Relaxed surfaces of CdZn4Se4S (R3m)

Miller indices refer to the conventional cell with roughly a = 4.0 Å, c = 49.4 Å. A slab's termination, or an adsorbate's site, needn't be the most stable one. Unless it was free, the lattice is the bulk crystal's, which may come from another functional.

A (11-20) slab (6 Cd, 6 S, 24 Se and 24 Zn atoms), relaxed in r2SCAN+rVV10:
60
Lattice="6.9516 0 0 2.3172 16.4325 0 0 0 24.4138" pbc="T T F"
S 4.66 15.426 6.868
Se 6.948 2.652 7.024
Se 6.98 12.34 7.042
Se 4.64 5.867 7.06
Se 2.337 9.105 7.056
Cd 0.267 0.142 7.529
Zn 4.891 13.319 7.635
Zn 4.877 3.598 7.72
Zn 2.575 6.841 7.73
Zn 7.224 10.08 7.723
Cd 5.727 16.315 8.96
Zn 1.057 3.34 9.094
Zn 5.708 6.6 9.113
Zn 3.404 9.857 9.102
Zn 8.039 13.105 9.09
Se 3.377 2.519 9.241
Se 3.416 12.304 9.229
S 8.068 15.429 9.177
Se 1.072 5.789 9.262
Se 5.72 9.045 9.267
S 4.597 15.44 11.095
Se 6.871 2.543 11.158
Se 4.561 5.794 11.167
Se 2.265 9.06 11.166
Se 6.916 12.324 11.172
Zn 4.589 13.12 11.242
Zn 4.547 3.344 11.264
Zn 2.245 6.61 11.269
Zn 6.899 9.875 11.269
Cd 9.192 16.331 11.269
Zn 5.721 6.61 13.145
Zn 3.423 9.875 13.145
Cd 5.716 16.331 13.145
Zn 1.071 3.344 13.15
Se 1.086 5.794 13.247
Se 5.741 9.06 13.248
Se 3.44 12.324 13.242
Zn 8.065 13.12 13.172
Se 3.395 2.543 13.256
S 8.073 15.44 13.318
Se 2.244 9.045 15.147
Se 6.853 2.519 15.173
Se 4.548 5.789 15.152
Se 6.892 12.304 15.185
S 4.593 15.429 15.236
Zn 4.533 3.34 15.32
Zn 2.232 6.6 15.301
Zn 6.879 9.857 15.312
Zn 4.563 13.105 15.324
Cd 9.202 16.315 15.454
Zn 1.401 3.598 16.694
Zn 6.051 6.841 16.684
Zn 3.748 10.08 16.69
Zn 8.367 13.319 16.779
Cd 3.742 0.142 16.885
Se 3.472 2.652 17.39
Se 1.164 5.867 17.353
Se 5.812 9.105 17.358
Se 3.504 12.34 17.371
S 8.136 15.426 17.546

A (0 1 -1 20) slab (6 Cd, 6 S, 24 Se and 24 Zn atoms), relaxed in r2SCAN+rVV10 with the first 20 atoms held:
60
Lattice="4.0135 0 0 0 28.4073 0 0 0 24.6739" pbc="T T F"
S 0 12.775 11.211
Se 0 7.191 11.348
Zn 2.007 8.6 11.333
Cd 2.007 14.269 11.315
Se 0 1.535 11.384
Zn 2.007 2.945 11.369
Zn 2.007 20.04 11.441
Se 0 24.286 11.42
Zn 2.007 25.696 11.405
Se 0 18.627 11.452
S 2.007 9.94 13.222
Zn 0 5.765 13.343
Cd 0 11.434 13.325
Zn 0 0.11 13.38
Se 2.007 4.356 13.359
Se 2.007 21.451 13.431
Zn 0 22.861 13.416
Se 2.007 27.107 13.395
Se 2.007 15.792 13.463
Zn 0 17.205 13.452
S 0 18.503 6.973
Se 0 7.074 7.218
Se 0 12.774 7.201
Se 0 1.417 7.25
Se 0 24.172 7.272
Cd 2.007 19.731 7.634
Zn 2.007 8.195 7.844
Zn 2.007 13.904 7.822
Zn 2.007 2.536 7.877
Zn 2.007 25.292 7.902
Cd 0 17.229 9.136
S 2.007 15.69 9.22
Zn 0 0.155 9.327
Zn 0 5.81 9.291
Zn 0 11.476 9.251
Se 2.007 4.385 9.393
Se 2.007 10.047 9.355
Zn 0 22.935 9.365
Se 2.007 27.134 9.425
Se 2.007 21.523 9.493
Se 0 1.545 15.331
S 0 7.09 15.26
Zn 2.007 2.955 15.436
Cd 2.007 8.624 15.398
Se 0 13.015 15.44
Se 0 18.669 15.414
Se 0 24.325 15.379
Zn 2.007 14.442 15.541
Zn 2.007 20.096 15.504
Zn 2.007 25.75 15.469
Cd 0 5.249 16.904
Zn 0 22.497 16.919
Zn 0 28.144 16.894
Zn 0 11.164 16.953
Zn 0 16.842 16.954
S 2.007 3.992 17.492
Se 2.007 27.031 17.533
Se 2.007 10.057 17.601
Se 2.007 15.729 17.597
Se 2.007 21.384 17.562

A (11-23) slab (6 Cd, 6 S, 24 Se and 24 Zn atoms), relaxed in r2SCAN+rVV10 with the first 22 atoms held:
60
Lattice="6.9516 0 0 -1.1586 16.5546 0 0 0 26.0126" pbc="T T F"
Cd 5.793 16.04 10.855
Se 0 2.099 11.174
Zn 4.634 2.901 11.272
Se 4.634 5.322 11.568
Zn 2.317 6.119 11.665
Se 2.317 8.541 11.961
Zn 0 9.338 12.058
Se 0 11.759 12.354
Zn 4.634 12.556 12.451
S 4.634 14.855 12.732
Cd 2.317 15.796 12.847
Se 3.476 1.855 13.166
Zn 1.159 2.658 13.264
Se 1.159 5.079 13.56
Zn 5.793 5.876 13.657
Se 5.793 8.298 13.953
Zn 3.476 9.095 14.05
Se 3.476 11.516 14.346
Zn 1.159 12.313 14.443
S 1.159 14.611 14.724
Cd 5.793 15.553 14.839
Se 0 1.612 15.158
Se -0.005 2.375 7.099
Se 4.703 5.892 7.474
Zn 5.092 3.55 7.752
Se 2.395 9.058 7.869
Zn 2.626 6.712 8.246
Se 0.1 12.276 8.265
Zn 0.34 9.949 8.631
S 4.865 15.369 8.573
Zn 4.978 13.182 8.991
Zn 1.042 3.023 9.058
Se 3.443 2.386 9.201
Cd 2.756 16.414 9.151
Se 1.134 5.478 9.64
Zn 5.787 6.315 9.578
Se 5.769 8.742 10.026
Zn 3.452 9.554 9.98
Se 3.457 11.975 10.407
Zn 1.143 12.835 10.373
S 1.206 15.134 10.696
Zn 4.583 2.329 15.299
Se 4.604 4.796 15.522
Zn 2.278 5.592 15.684
Se 2.294 8.05 15.923
Zn -0.042 8.812 16.086
Se 0.022 11.299 16.379
Zn 4.57 11.99 16.435
S 4.438 14.355 16.665
Zn 1.492 2.505 16.803
Cd 2.116 15.504 16.919
Zn 6.113 5.649 17.144
Se 3.558 1.465 17.345
Zn 3.844 8.821 17.544
Se 1.248 4.673 17.702
Zn 1.644 12.031 18.003
Se 5.914 7.829 18.081
Cd -0.774 14.22 18.22
Se 3.7 11.015 18.494
S 1.408 14.073 19.018
